Trigonal Ba4N2FI from first principles

Ba4N2FI was modelled from Ba4N2FBr (R-3m; itself a constructed crystal) by replacing Br by I.

We optimised the atoms and lattice with plane-wave r2SCAN in our DFT code, keeping the symmetry. For comparison we relaxed it with the hybrid HSE06 (our DFT code) and PBEsol (our DFT code).

Computing times, on virtual CPUs of a shared Intel Xeon server
Method | k-points | One run
r2SCAN (our DFT code) | 7×7×7 | 1.9 min on 1 CPU
PBEsol (our DFT code) | 7×7×7 | 84 s on 1 CPU
r2SCAN+SOC (our DFT code) | 7×7×7 | 95 s on 4 CPUs
r2SCAN-L (VASP) | 7×7×7 | not given
PBEsol0 (our DFT code) | 4×4×4 | 68 s on 2 CPUs
HSE06 (our DFT code) | 4×4×4 | 60 s on 2 CPUs
One run is the wall time to compute the 8-atom cell from scratch, at fixed geometry with those k-points, plus any analysis of its bands, orbitals and charges, which differs between methods. Semilocal runs correct the energies, forces and stresses of PBEsol0 (our DFT code) and HSE06 (our DFT code) for a coarse k-mesh, and a single run's time leaves them out.

Spin-orbit coupling is left out of the properties listed below, though the crystal holds I. The formation energy's elemental references include the I2 molecule. The HSE06 k-mesh is coarse, which can put its gap about 0.05 eV off.

The crystal is trigonal (R-3m). Its primitive cell in extended XYZ format, in Å:
8
Lattice="-4.1054 0 0 2.0527 -3.5554 0 2.0527 1.1851 14.9162" pbc="T T T"
N 0 0 10.683
N 0 -2.37 4.234
F 2.053 -1.185 7.458
I 0 0 0
Ba 0 0 5.705
Ba 0 -2.37 9.211
Ba -2.053 -1.185 2.761
Ba 2.053 -1.185 12.156

Band gap (eV): r2SCAN gives 1.26, HSE06 gives 1.95, PBEsol gives 0.92
Formation energy (eV/atom): r2SCAN gives −1.636, HSE06 gives −1.454, PBEsol gives −1.496
Volume per atom (Å³): r2SCAN gives 27.21, HSE06 gives 27.17, PBEsol gives 26.18
Bulk modulus (GPa): HSE06 gives 43, PBEsol gives 46
Harmonic-mean electron mass (m_e): r2SCAN gives 0.635, HSE06 gives 0.598, PBEsol gives 0.602
Harmonic-mean hole mass (m_e): r2SCAN gives 2.47, HSE06 gives 2.25, PBEsol gives 2.27

In r2SCAN the gap is direct; the valence edge is mainly N p; the conduction edge is mainly Ba d. The hybrid PBEsol0 in our DFT code disagrees on the band gap, giving 2.51 eV.

At 0 K, r2SCAN finds no imaginary vibration at the zone centre.